Relaxed surfaces of Ti5B8Hg (P-6m2)

Miller indices refer to the conventional cell with roughly a = 3.0 Å, c = 17.4 Å. A slab's termination, or an adsorbate's site, needn't be the most stable one. Unless it was free, the lattice is the bulk crystal's, which may come from another functional.

A (10-13) slab (40 B, 5 Hg and 25 Ti atoms), relaxed in r2SCAN with the first 34 atoms held:
70
Lattice="3.0361 0 0 1.518 19.2134 0 0 0 28.4823" pbc="T T F"
Ti 1.518 9.088 11.542
B 1.518 17.803 11.621
Ti 3.036 15.975 11.759
B 1.518 14.149 11.899
Ti 3.036 3.649 11.977
B 1.518 1.888 12.145
B 3.036 13.787 12.697
Ti 1.518 11.958 12.834
B 3.036 1.542 12.95
B 3.036 10.129 12.972
Ti 3.036 18.913 13.082
B 1.518 17.081 13.219
Hg 1.518 5.469 13.757
B 1.518 9.756 13.765
Ti 3.036 8.009 13.94
B 3.036 16.723 14.019
Ti 1.518 14.896 14.157
B 3.036 13.07 14.296
Ti 1.518 2.569 14.374
B 3.036 0.808 14.543
B 1.518 12.708 15.094
Ti 3.036 10.878 15.232
B 1.518 0.462 15.348
B 1.518 9.05 15.37
Ti 1.518 17.833 15.48
B 3.036 16.002 15.616
Hg 3.036 4.389 16.155
B 3.036 8.676 16.163
Ti 1.518 6.929 16.337
B 1.518 15.644 16.416
Ti 3.036 13.816 16.554
B 1.518 11.99 16.694
Ti 3.036 1.49 16.772
B 3.036 18.942 16.94
B 1.518 3.871 7.62
B 3.036 3.65 8.071
Ti 1.518 1.722 8.335
B 3.036 0.051 8.503
B 3.036 18.814 9.13
Ti 1.518 16.999 9.407
Ti 1.518 4.686 9.649
B 3.036 15.321 9.569
B 3.036 2.921 9.726
B 1.518 14.835 10.203
B 1.518 2.575 10.545
Ti 3.036 13.014 10.494
B 1.518 11.297 10.637
Ti 3.036 0.76 10.721
B 3.036 18.138 10.804
Hg 3.036 6.641 11.145
B 3.036 10.821 11.26
B 3.036 11.638 17.511
Ti 1.518 9.806 17.593
B 3.036 7.99 17.778
Ti 3.036 16.748 17.82
B 1.518 18.586 17.766
B 1.518 14.951 18.104
Hg 1.518 3.327 18.604
B 1.518 7.616 18.579
Ti 3.036 5.863 18.706
B 3.036 14.477 18.741
Ti 1.518 12.771 18.902
Ti 1.518 0.51 19.076
B 3.036 10.94 19.197
B 1.518 10.453 19.819
Ti 3.036 8.771 19.98
B 1.518 6.925 20.23
B 3.036 6.399 20.868
Hg 3.036 2.167 21.149
Ti 1.518 4.858 21.123

A (11-20) slab (56 B, 7 Hg and 35 Ti atoms), relaxed in r2SCAN:
98
Lattice="5.2586 0 0 0 17.5196 0 0 0 23.8082" pbc="T T F"
Hg 1.628 8.76 7.108
Ti 5.255 6.169 7.281
Ti 5.255 11.351 7.281
Ti 0.007 0 7.355
B 1.791 1.603 7.39
B 3.479 1.608 7.391
Ti 0.013 3.17 7.372
B 1.778 4.835 7.369
B 3.493 4.832 7.368
B 1.778 12.685 7.369
B 3.493 12.688 7.368
Ti 0.013 14.35 7.372
B 1.791 15.917 7.39
B 3.479 15.912 7.391
Hg 4.342 8.76 8.607
Ti 2.633 3.216 8.848
Ti 2.637 6.347 8.844
Ti 2.637 11.172 8.844
Ti 2.633 14.304 8.848
Ti 2.635 0 8.858
B 0.879 1.593 8.858
B 4.391 1.593 8.856
B 0.878 4.809 8.857
B 4.389 4.793 8.855
B 0.878 12.71 8.857
B 4.389 12.727 8.855
B 0.879 15.926 8.858
B 4.391 15.927 8.856
Hg 1.714 8.76 10.343
Ti 0.005 0 10.395
B 1.755 1.602 10.387
B 3.514 1.605 10.387
Ti 0.004 3.217 10.397
B 1.754 4.834 10.382
B 3.51 4.847 10.381
Ti 0.007 6.362 10.371
Ti 0.007 11.158 10.371
B 1.754 12.685 10.382
B 3.51 12.672 10.381
Ti 0.004 14.302 10.397
B 1.755 15.917 10.387
B 3.514 15.915 10.387
Ti 2.634 0 11.904
B 0.883 1.604 11.904
B 4.385 1.603 11.904
Ti 2.632 3.225 11.904
B 0.88 4.85 11.904
B 4.383 4.836 11.904
Ti 2.637 6.373 11.904
Hg 4.349 8.76 11.904
Ti 2.637 11.147 11.904
B 0.88 12.67 11.904
B 4.383 12.683 11.904
Ti 2.632 14.294 11.904
B 0.883 15.916 11.904
B 4.385 15.917 11.904
Ti 0.005 0 13.413
B 1.755 1.602 13.421
B 3.514 1.605 13.422
Ti 0.004 3.217 13.411
B 1.754 4.834 13.427
B 3.51 4.847 13.427
Ti 0.007 6.362 13.437
Ti 0.007 11.158 13.437
B 1.754 12.685 13.427
B 3.51 12.672 13.427
Ti 0.004 14.302 13.411
B 1.755 15.917 13.421
B 3.514 15.915 13.422
Hg 1.714 8.76 13.465
Ti 2.635 0 14.95
B 0.879 1.593 14.951
B 4.391 1.593 14.952
Ti 2.633 3.216 14.96
B 0.878 4.809 14.951
B 4.389 4.793 14.953
Ti 2.637 6.347 14.965
Ti 2.637 11.172 14.965
B 0.878 12.71 14.951
B 4.389 12.727 14.953
Ti 2.633 14.304 14.96
B 0.879 15.926 14.951
B 4.391 15.927 14.952
Hg 4.342 8.76 15.201
B 1.791 1.603 16.418
B 3.479 1.608 16.417
Ti 0.013 3.17 16.436
B 1.778 4.835 16.439
B 3.493 4.832 16.44
B 1.778 12.685 16.439
B 3.493 12.688 16.44
Ti 0.013 14.35 16.436
B 1.791 15.917 16.418
B 3.479 15.912 16.417
Ti 0.007 0 16.453
Ti 5.255 6.169 16.527
Ti 5.255 11.351 16.527
Hg 1.628 8.76 16.7

A (0001) slab (16 B, 2 Hg and 10 Ti atoms), relaxed in r2SCAN:
28
Lattice="3.0361 0 0 0 5.2586 0 0 0 32.2196" pbc="T T F"
Hg 1.518 4.567 7.553
Ti 1.518 2.585 9.716
Ti 0 0.011 9.756
B 1.518 0.864 11.282
B 0 1.741 11.272
B 0 3.49 11.257
B 1.518 4.365 11.27
Ti 1.518 2.617 12.889
Ti 0 5.243 12.889
B 1.518 0.863 14.501
B 0 1.739 14.501
B 0 3.492 14.5
B 1.518 4.368 14.501
Ti 1.518 2.615 16.109
Ti 0 5.245 16.11
B 1.518 0.863 17.72
B 0 1.739 17.719
B 0 3.492 17.719
B 1.518 4.368 17.719
Ti 1.518 2.614 19.331
Ti 0 5.246 19.331
B 0 1.735 20.949
B 0 3.494 20.938
B 1.518 4.371 20.948
B 1.518 0.861 20.963
Ti 1.518 2.64 22.463
Ti 0 5.214 22.504
Hg 0 1.937 24.667

A (10-12) slab (40 B, 5 Hg and 25 Ti atoms), relaxed in r2SCAN with the first 33 atoms held:
70
Lattice="3.0361 0 0 0 18.2918 0 0 0 29.1733" pbc="T T F"
Ti 1.518 12.938 11.75
Ti 0 4.588 11.989
B 0 11.144 12.126
B 0 17.818 12.3
B 1.518 2.865 12.387
Ti 1.518 16.024 12.676
B 1.518 10.877 12.961
B 0 14.232 13.054
B 0 2.627 13.23
Ti 0 9.168 13.364
Hg 1.518 6.626 13.516
Ti 1.518 0.818 13.602
B 1.518 13.978 13.892
B 0 17.312 13.978
Ti 0 12.182 14.268
Ti 1.518 3.832 14.507
B 1.518 10.388 14.645
B 1.518 17.062 14.818
B 0 2.109 14.905
Ti 0 15.268 15.195
B 0 10.121 15.48
B 1.518 13.476 15.572
B 1.518 1.871 15.749
Ti 1.518 8.412 15.882
Hg 0 5.87 16.034
Ti 0 0.062 16.121
B 0 13.222 16.411
B 1.518 16.556 16.496
Ti 1.518 11.426 16.787
Ti 0 3.077 17.026
B 0 9.632 17.163
B 0 16.306 17.336
B 1.518 1.353 17.423
B 1.518 4.222 7.63
B 0 4.065 8.111
Ti 1.518 2.195 8.63
B 0 0.563 9.019
Ti 1.518 5.298 9.529
B 1.518 0.197 9.697
B 0 3.568 9.851
B 1.518 11.743 9.883
Ti 0 16.733 10.213
B 0 11.595 10.38
B 1.518 15.084 10.588
B 1.518 3.334 10.709
Hg 0 7.396 10.786
Ti 1.518 9.822 10.938
Ti 0 1.559 11.123
B 0 14.738 11.318
B 1.518 18.041 11.447
Ti 1.518 14.518 17.677
B 1.518 9.368 17.984
B 0 12.744 18.093
B 0 1.108 18.287
Ti 0 7.664 18.449
Hg 1.518 5.116 18.582
Ti 1.518 17.588 18.579
B 1.518 12.504 18.939
B 0 15.85 19.093
Ti 0 10.675 19.269
Ti 1.518 2.399 19.444
B 1.518 8.917 19.696
B 1.518 15.465 19.78
Ti 0 13.804 20.166
B 0 8.655 20.561
B 1.518 12.046 20.69
Ti 1.518 6.941 20.824
Hg 0 4.334 21.276
B 0 11.667 21.378
Ti 1.518 10.046 21.686

A (11-24) slab (64 B, 8 Hg and 40 Ti atoms), relaxed in r2SCAN:
112
Lattice="5.2586 0 0 0 18.542 0 0 0 26.0431" pbc="T T F"
Ti 5.223 10.83 7.321
B 0.772 15.636 7.637
B 4.477 15.639 7.634
Ti 0.001 2.048 7.805
Hg 4.485 8.033 7.79
B 1.77 12.033 7.821
B 3.48 12.049 7.829
Ti 2.627 17.124 8.095
B 1.765 3.477 8.217
B 3.492 3.489 8.213
Ti 0.001 13.578 8.352
B 0.859 0.124 8.629
B 4.394 0.124 8.627
Ti 5.251 4.879 8.58
Ti 2.621 10.136 8.704
B 1.765 15.089 8.852
B 3.487 15.088 8.853
Ti 2.624 1.55 9.135
Hg 1.792 7.323 9.132
B 0.872 11.552 9.236
B 4.377 11.568 9.244
Ti 5.254 16.641 9.502
B 0.872 3.08 9.659
B 4.381 3.062 9.652
Ti 2.623 13.049 9.764
Ti 2.627 4.52 10.046
B 1.748 18.108 10.015
B 3.505 18.111 10.016
Ti 0.014 9.574 10.116
B 0.87 14.578 10.32
B 4.381 14.579 10.319
Ti 5.257 1.072 10.599
Hg 4.407 6.781 10.722
B 1.751 11.009 10.655
B 3.505 10.999 10.652
Ti 2.626 16.087 10.863
B 1.752 2.597 11.1
B 3.5 2.614 11.104
Ti 5.255 12.529 11.21
B 0.878 17.598 11.459
B 4.375 17.596 11.459
Ti 0.002 4.043 11.581
Ti 2.639 9.027 11.559
B 1.751 14.056 11.74
B 3.501 14.054 11.739
Ti 2.627 0.574 12.009
B 0.875 10.471 12.074
B 4.381 10.483 12.076
Hg 1.769 6.286 12.259
Ti 5.255 15.567 12.335
B 0.874 2.118 12.545
B 4.378 2.107 12.54
Ti 2.626 12.012 12.621
B 1.75 17.08 12.875
B 3.502 17.082 12.875
Ti 2.625 3.549 13.039
Ti 5.255 8.53 13.004
B 0.873 13.54 13.168
B 4.379 13.541 13.168
Ti 5.256 0.068 13.422
B 1.749 9.973 13.503
B 3.503 9.961 13.498
Ti 2.625 15.054 13.708
Hg 4.399 5.793 13.784
B 1.752 1.596 13.967
B 3.505 1.609 13.969
Ti 5.256 11.505 14.034
B 0.872 16.567 14.304
B 4.38 16.565 14.303
Ti 0.01 3.053 14.485
Ti 2.632 8.037 14.462
B 1.745 13.026 14.584
B 3.507 13.023 14.584
Ti 2.625 18.092 14.834
B 0.871 9.465 14.939
B 4.381 9.482 14.943
Ti 5.256 14.534 15.18
Hg 1.778 5.299 15.321
B 0.876 1.081 15.391
B 4.381 1.071 15.388
Ti 2.627 11.007 15.444
B 1.752 16.042 15.724
B 3.5 16.043 15.724
Ti 2.643 2.505 15.927
Ti 5.257 7.559 15.997
B 0.876 12.51 16.027
B 4.377 12.513 16.028
Ti 5.253 17.572 16.279
B 1.752 9.017 16.391
B 3.501 8.999 16.384
Ti 2.625 13.981 16.541
B 1.747 0.511 16.799
B 3.502 0.527 16.807
Hg 4.422 4.756 16.911
Ti 5.253 10.529 16.908
B 0.858 15.534 17.19
B 4.395 15.533 17.191
Ti 5.25 1.943 17.339
B 1.765 11.955 17.416
B 3.488 11.955 17.414
Ti 2.622 7.2 17.463
Ti 2.63 17.043 17.691
B 0.863 8.59 17.83
B 4.394 8.602 17.827
Ti 5.257 13.498 17.948
B 0.851 0.03 18.215
B 4.399 0.046 18.222
Ti 2.63 10.031 18.239
Hg 1.856 4.047 18.254
B 1.848 14.983 18.409
B 3.402 14.985 18.406
Ti 2.593 1.25 18.722

A (11-22) slab (56 B, 7 Hg and 35 Ti atoms), relaxed in r2SCAN:
98
Lattice="5.2586 0 0 0 17.7807 0 0 0 25.8495" pbc="T T F"
Ti 5.221 11.284 7.313
B 1.766 12.539 7.609
B 3.479 12.556 7.613
Ti 5.258 14.186 7.912
Hg 4.495 8.599 8.226
B 1.779 15.716 8.202
B 3.47 15.71 8.201
Ti 5.256 17.29 8.446
B 1.782 1.082 8.764
B 3.469 1.082 8.765
Ti 2.621 10.818 8.808
Ti 0.001 2.628 9.021
B 0.869 12.315 9.085
B 4.377 12.332 9.09
B 1.769 4.244 9.313
B 3.485 4.243 9.308
Ti 5.247 5.607 9.425
Ti 2.622 13.876 9.357
B 4.38 15.464 9.649
Hg 1.799 8.131 9.675
B 0.869 15.462 9.651
Ti 2.625 17.027 9.932
B 0.869 0.815 10.207
B 4.382 0.814 10.205
Ti 0.005 10.504 10.282
Ti 2.624 2.409 10.484
B 1.749 12.006 10.58
B 3.504 11.997 10.579
B 0.867 3.989 10.774
B 4.382 3.969 10.768
Ti 5.253 13.591 10.881
Ti 2.623 5.496 11.002
B 1.745 15.18 11.153
B 3.504 15.178 11.152
Hg 4.423 7.821 11.331
Ti 5.254 16.754 11.441
B 1.746 0.551 11.713
B 3.505 0.554 11.713
Ti 2.64 10.197 11.787
Ti 5.255 2.14 12.008
B 0.876 11.709 12.072
B 4.378 11.721 12.073
B 1.748 3.738 12.281
B 3.502 3.752 12.281
Ti 2.625 13.308 12.359
Ti 0 5.24 12.54
B 0.875 14.906 12.645
B 4.376 14.908 12.644
Hg 1.771 7.594 12.925
Ti 2.625 16.485 12.925
B 0.875 0.282 13.205
B 4.376 0.281 13.205
Ti 0 9.948 13.309
Ti 2.625 1.88 13.49
B 3.502 11.436 13.569
B 1.748 11.451 13.569
B 0.876 3.48 13.777
B 4.378 3.468 13.776
Ti 5.255 13.049 13.842
Ti 2.64 4.992 14.062
B 1.746 14.637 14.137
B 3.505 14.635 14.136
Ti 5.254 16.215 14.408
Hg 4.423 7.368 14.518
B 1.745 0.009 14.697
B 3.504 0.01 14.697
Ti 2.623 9.693 14.848
Ti 5.253 1.598 14.969
B 0.867 11.199 15.076
B 4.382 11.22 15.081
B 1.749 3.182 15.27
B 3.504 3.192 15.27
Ti 2.624 12.78 15.365
Ti 0.005 4.684 15.567
B 0.869 14.374 15.643
B 4.382 14.374 15.645
Ti 2.625 15.942 15.918
Hg 1.799 7.058 16.174
B 0.869 17.508 16.199
B 4.38 17.505 16.2
Ti 5.247 9.582 16.424
Ti 2.622 1.313 16.492
B 1.769 10.944 16.536
B 3.485 10.945 16.541
B 0.869 2.874 16.764
B 4.377 2.857 16.76
Ti 0.001 12.56 16.829
Ti 2.621 4.37 17.041
B 1.782 14.107 17.085
B 3.469 14.107 17.084
Ti 5.256 15.679 17.403
Hg 4.495 6.59 17.624
B 1.779 17.253 17.648
B 3.47 17.259 17.649
Ti 5.258 1.003 17.937
B 1.766 2.65 18.24
B 3.479 2.633 18.236
Ti 5.221 3.905 18.537

A (11-23) slab (56 B, 7 Hg and 35 Ti atoms), relaxed in r2SCAN with the first 38 atoms held:
98
Lattice="5.2586 0 0 2.6293 18.1018 0 0 0 24.7309" pbc="T T F"
B 0.876 2.782 10.444
B 4.382 2.767 10.44
Ti 5.259 9.264 10.56
Ti 2.629 15.81 10.693
Ti 2.629 4.255 10.827
B 3.506 10.737 10.943
B 1.753 10.751 10.947
B 4.382 17.366 11.098
B 6.135 17.369 11.098
Hg 4.382 6.568 11.428
Ti 5.259 12.31 11.352
Ti 5.259 0.827 11.504
B 3.506 13.87 11.758
B 7.012 13.872 11.758
B 1.753 2.386 11.909
B 3.506 2.4 11.913
Ti 2.629 8.882 12.03
Ti 5.259 15.428 12.163
Ti 5.259 3.873 12.296
B 4.382 10.369 12.416
B 6.135 10.355 12.412
B 3.506 16.987 12.568
B 7.012 16.984 12.567
Ti 2.629 11.928 12.821
Hg 1.753 6.187 12.897
Ti 2.629 0.445 12.973
B 4.382 13.491 13.227
B 6.135 13.488 13.227
B 0.876 2.018 13.382
B 4.382 2.004 13.378
Ti 5.259 8.5 13.499
Ti 2.629 15.047 13.632
Ti 2.629 3.491 13.765
B 1.753 9.988 13.885
B 3.506 9.973 13.881
B 4.382 16.602 14.036
B 6.135 16.605 14.037
Ti 5.259 11.546 14.291
B 4.487 15.007 7.496
B 6.032 15.007 7.493
B 0.805 3.597 7.638
B 4.484 3.586 7.637
Ti 5.205 10.209 7.654
Ti 2.682 4.863 7.847
Ti 2.629 16.641 7.811
B 1.769 11.473 8.033
B 3.481 11.497 8.035
B 1.781 0.049 8.21
B 3.481 0.051 8.215
Hg 4.325 7.436 8.28
Ti 5.262 13.063 8.418
Ti 5.27 1.573 8.54
B 3.489 14.641 8.763
B 7.029 14.642 8.761
B 1.763 3.14 8.953
B 3.512 3.149 8.962
Ti 2.638 9.68 9.095
Ti 5.259 16.237 9.239
Ti 5.266 4.685 9.424
B 6.132 11.141 9.483
B 4.378 11.165 9.491
B 3.505 17.758 9.632
B 7.015 17.759 9.632
Hg 1.751 6.989 9.752
Ti 2.624 12.687 9.859
Ti 2.631 1.205 10.038
B 4.383 14.262 10.277
B 6.134 14.261 10.277
Ti 5.257 0.059 14.423
Hg 4.361 5.812 14.501
B 3.511 13.119 14.722
B 7.008 13.121 14.723
B 1.748 1.587 14.841
B 3.503 1.603 14.848
Ti 2.623 8.144 15.077
Ti 5.258 14.66 15.155
Ti 5.254 3.04 15.282
B 4.387 9.637 15.358
B 6.136 9.633 15.351
B 3.504 16.214 15.498
B 7.012 16.213 15.498
Ti 2.631 11.207 15.762
Ti 5.259 17.774 15.882
Hg 1.72 5.408 16.079
B 4.4 12.686 16.158
B 6.119 12.686 16.156
B 0.861 1.171 16.307
B 4.386 1.162 16.306
Ti 5.298 7.913 16.521
Ti 2.631 14.318 16.559
Ti 2.6 2.584 16.659
B 1.774 9.34 16.82
B 3.501 9.31 16.822
B 4.402 15.889 16.949
B 6.115 15.89 16.95
Ti 5.265 10.806 17.114
Ti 2.626 17.318 17.261
Hg 4.394 4.602 17.61

A (11-23) slab (56 B, 7 Hg and 35 Ti atoms), relaxed in r2SCAN with the first 37 atoms held:
98
Lattice="5.2586 0 0 2.6293 18.1018 0 0 0 24.8334" pbc="T T F"
Ti 5.259 16.956 10.542
Ti 5.259 5.4 10.675
B 4.382 11.897 10.795
B 6.135 11.882 10.791
B 0.876 0.412 10.947
B 4.382 0.41 10.946
Ti 2.629 13.456 11.201
Hg 1.753 7.714 11.276
Ti 2.629 1.972 11.352
B 4.382 15.018 11.607
B 6.135 15.016 11.606
B 0.876 3.546 11.761
B 4.382 3.531 11.758
Ti 5.259 10.028 11.878
Ti 2.629 16.574 12.011
Ti 2.629 5.018 12.144
B 1.753 11.515 12.265
B 3.506 11.5 12.261
B 1.753 0.028 12.416
B 3.506 0.031 12.416
Hg 4.382 7.332 12.746
Ti 5.259 13.074 12.67
Ti 5.259 1.591 12.822
B 3.506 14.634 13.075
B 7.012 14.636 13.076
B 1.753 3.149 13.227
B 3.506 3.164 13.231
Ti 2.629 9.646 13.347
Ti 5.259 16.192 13.48
Ti 5.259 4.637 13.613
B 4.382 11.133 13.734
B 6.135 11.118 13.73
B 7.012 17.748 13.885
B 3.506 17.75 13.885
Ti 2.629 12.692 14.139
Hg 1.753 6.95 14.215
Ti 2.629 1.209 14.291
B 1.852 4.723 7.477
B 3.437 4.73 7.48
Ti 2.578 11.377 7.507
Ti 5.311 5.996 7.678
Ti 5.26 17.763 7.711
B 4.391 12.664 7.876
B 6.117 12.681 7.876
B 0.847 1.096 8.036
B 4.417 1.096 8.036
Hg 1.68 8.589 8.118
Ti 2.634 14.224 8.284
Ti 2.642 2.714 8.387
B 4.401 15.86 8.68
B 6.117 15.858 8.68
B 0.883 4.281 8.802
B 4.396 4.268 8.792
Ti 5.268 10.853 8.933
Ti 2.631 17.315 9.096
Ti 2.642 5.823 9.263
B 3.503 12.301 9.329
B 7.009 12.326 9.337
B 1.753 0.793 9.478
B 3.508 0.795 9.479
Hg 4.377 8.136 9.592
Ti 5.253 13.869 9.682
Ti 5.261 2.332 9.857
B 3.51 15.406 10.116
B 7.006 15.407 10.115
B 1.757 3.907 10.277
B 3.508 3.924 10.281
Ti 2.638 10.419 10.384
B 4.385 14.262 14.56
B 6.135 14.259 14.56
B 4.378 2.74 14.692
B 0.873 2.753 14.698
Ti 5.256 9.257 14.86
Ti 2.63 15.837 14.985
Ti 2.621 4.197 15.13
B 1.76 10.757 15.204
B 3.507 10.751 15.194
B 4.381 17.365 15.346
B 6.136 17.367 15.346
Ti 5.261 12.28 15.602
Ti 5.259 0.835 15.729
Hg 4.37 6.535 15.894
B 3.491 13.898 16.076
B 7.031 13.895 16.076
B 1.757 2.321 16.157
B 3.492 2.329 16.159
Ti 2.667 9.009 16.348
Ti 5.26 15.474 16.433
Ti 5.235 3.738 16.508
B 6.131 10.346 16.642
B 4.403 10.374 16.638
B 3.478 17.071 16.795
B 7.039 17.07 16.795
Ti 2.645 11.905 17.008
Ti 2.627 0.376 17.122
B 4.49 13.519 17.336
B 6.033 13.513 17.338
Hg 1.759 5.813 17.399

A (11-21) slab (56 B, 7 Hg and 35 Ti atoms), relaxed in r2SCAN with the first 38 atoms held:
98
Lattice="5.2586 0 0 2.6293 17.5852 0 0 0 25.0802" pbc="T T F"
Ti 5.259 13.982 10.646
B 3.506 15.588 10.786
B 7.012 15.59 10.786
Ti 5.259 17.192 10.925
B 0.876 1.211 11.064
B 4.382 1.209 11.063
Ti 2.629 2.817 11.203
B 0.876 4.437 11.343
B 4.382 4.421 11.342
Ti 2.629 5.952 11.474
Hg 4.382 8.334 11.681
Ti 2.629 10.716 11.887
B 4.382 12.247 12.02
B 6.135 12.231 12.018
Ti 2.629 13.851 12.159
B 4.382 15.459 12.298
B 6.135 15.457 12.298
Ti 2.629 17.061 12.437
B 1.753 1.078 12.576
B 3.506 1.08 12.576
Ti 5.259 2.686 12.715
B 1.753 4.29 12.854
B 3.506 4.305 12.855
Ti 5.259 5.821 12.987
Hg 1.753 8.203 13.193
Ti 5.259 10.585 13.399
B 3.506 12.1 13.531
B 7.012 12.116 13.532
Ti 5.259 13.72 13.671
B 3.506 15.326 13.81
B 7.012 15.328 13.811
Ti 5.259 16.93 13.949
B 0.876 0.949 14.088
B 4.382 0.946 14.088
Ti 2.629 2.555 14.227
B 0.876 4.174 14.368
B 4.382 4.159 14.366
Ti 2.629 5.69 14.499
Ti 5.207 11.311 7.345
B 3.482 12.635 7.498
B 7.026 12.613 7.505
Ti 5.262 14.292 7.648
B 3.475 15.851 7.797
B 7.044 15.856 7.799
Ti 5.261 17.456 7.901
B 0.845 1.464 8.076
B 4.417 1.461 8.077
Ti 2.639 3.036 8.195
B 0.867 4.685 8.334
B 4.407 4.665 8.342
Ti 2.661 6.041 8.381
Hg 4.335 8.658 8.43
Ti 2.639 11.019 8.864
B 6.131 12.537 8.989
B 4.38 12.564 8.993
Ti 2.623 14.123 9.108
B 4.384 15.738 9.26
B 6.132 15.736 9.261
Ti 2.629 17.324 9.401
B 1.757 1.33 9.535
B 3.504 1.329 9.537
Ti 5.261 2.945 9.666
B 1.757 4.526 9.814
B 3.505 4.534 9.823
Ti 5.248 6.069 9.914
Hg 1.736 8.441 9.945
Ti 5.265 10.854 10.349
B 3.506 12.375 10.507
B 7.009 12.384 10.507
Hg 4.375 8.108 14.832
Ti 2.621 10.47 14.96
B 4.387 12.01 15.059
B 6.134 12.001 15.051
Ti 2.631 13.593 15.209
B 4.387 15.206 15.339
B 6.134 15.206 15.337
Ti 2.629 16.798 15.47
B 1.756 0.797 15.612
B 3.503 0.798 15.61
Ti 5.254 2.412 15.757
B 1.751 3.982 15.883
B 3.498 4.003 15.882
Ti 5.26 5.521 16.035
Hg 1.739 7.92 16.469
Ti 5.29 10.493 16.496
B 3.496 11.85 16.54
B 1.777 11.871 16.531
Ti 5.267 13.499 16.68
B 3.475 15.073 16.797
B 7.046 15.075 16.797
Ti 5.26 16.666 16.972
B 0.845 0.684 17.075
B 4.415 0.68 17.071
Ti 2.633 2.238 17.224
B 0.851 3.883 17.373
B 4.394 3.883 17.362
Ti 2.598 5.197 17.579
Hg 4.356 7.428 18.122

A (11-25) slab (64 B, 8 Hg and 40 Ti atoms), relaxed in r2SCAN with the first 42 atoms held:
112
Lattice="5.2586 0 0 2.6293 19.0931 0 0 0 25.7016" pbc="T T F"
B 1.753 3.227 10.776
B 3.506 3.241 10.782
Hg 4.382 7.434 10.944
B 3.506 18.76 10.888
B 7.012 18.758 10.887
B 4.382 15.204 11.002
B 6.135 15.202 11.001
B 1.753 11.642 11.113
B 3.506 11.627 11.107
Ti 5.259 4.637 11.387
Ti 2.629 1.146 11.529
Ti 2.629 16.679 11.641
Ti 5.259 13.119 11.753
Ti 2.629 9.628 11.895
B 0.876 2.638 12.175
B 4.382 2.624 12.169
Hg 1.753 6.831 12.337
B 4.382 18.154 12.28
B 6.135 18.156 12.281
B 3.506 14.598 12.394
B 7.012 14.601 12.395
B 4.382 11.038 12.506
B 6.135 11.024 12.5
Ti 2.629 4.034 12.78
Ti 5.259 0.542 12.922
Ti 5.259 16.076 13.034
Ti 2.629 12.516 13.146
Ti 5.259 9.025 13.288
B 1.753 2.02 13.562
B 3.506 2.034 13.568
Hg 4.382 6.227 13.73
B 3.506 17.553 13.674
B 7.012 17.551 13.673
B 4.382 13.997 13.788
B 6.135 13.995 13.787
B 1.753 10.435 13.899
B 3.506 10.421 13.893
Ti 5.259 3.43 14.173
Ti 5.259 19.032 14.315
Ti 2.629 15.472 14.427
Ti 5.259 11.912 14.539
Ti 2.629 8.421 14.681
Ti 5.259 2.915 7.47
Ti 5.259 18.498 7.595
Ti 2.629 14.982 7.709
Ti 5.234 11.57 7.812
B 1.764 4.312 7.977
B 3.492 4.321 7.975
B 0.864 0.849 8.103
B 4.393 0.847 8.1
Hg 4.394 8.802 8.069
B 4.393 16.431 8.22
B 6.124 16.43 8.219
B 3.497 12.918 8.325
B 7.02 12.914 8.319
Ti 5.249 5.688 8.464
Ti 2.625 2.305 8.743
Ti 2.629 17.88 8.862
Ti 5.259 14.359 8.983
Ti 2.62 10.924 9.1
Hg 1.755 8.065 9.302
B 0.871 3.81 9.384
B 4.384 3.793 9.377
B 1.75 0.263 9.499
B 3.507 0.266 9.5
B 3.509 15.825 9.613
B 7.008 15.825 9.613
B 4.377 12.3 9.732
B 6.138 12.291 9.724
Ti 2.627 5.23 9.881
Ti 5.259 1.725 10.147
Ti 5.259 17.284 10.247
Ti 5.272 10.279 10.449
Ti 2.629 13.748 10.358
B 0.878 1.426 14.956
B 4.382 1.416 14.954
B 4.383 16.946 15.071
B 6.134 16.946 15.071
Hg 1.78 5.608 15.219
B 3.504 13.394 15.182
B 7.014 13.395 15.183
B 4.383 9.824 15.293
B 6.133 9.811 15.287
Ti 2.64 2.809 15.579
Ti 2.627 18.432 15.726
Ti 5.259 14.864 15.778
Ti 2.631 11.3 15.889
Ti 5.269 7.783 16.001
B 1.75 0.781 16.331
B 3.506 0.798 16.341
B 3.493 16.353 16.51
B 7.026 16.353 16.511
B 4.397 12.799 16.62
B 6.123 12.794 16.618
Hg 4.403 4.957 16.735
B 1.755 9.241 16.701
B 3.505 9.214 16.692
Ti 5.26 2.175 16.95
Ti 5.263 17.835 17.094
Ti 2.631 14.27 17.173
Ti 5.258 10.682 17.303
Ti 2.628 7.352 17.585
B 0.854 0.22 17.714
B 4.403 0.238 17.722
B 4.489 15.768 17.701
B 6.032 15.77 17.702
B 1.858 12.235 17.814
B 3.404 12.238 17.813
B 4.469 8.584 17.938
B 6.053 8.614 17.933
Hg 1.85 4.213 18.033
Ti 2.593 1.403 18.303
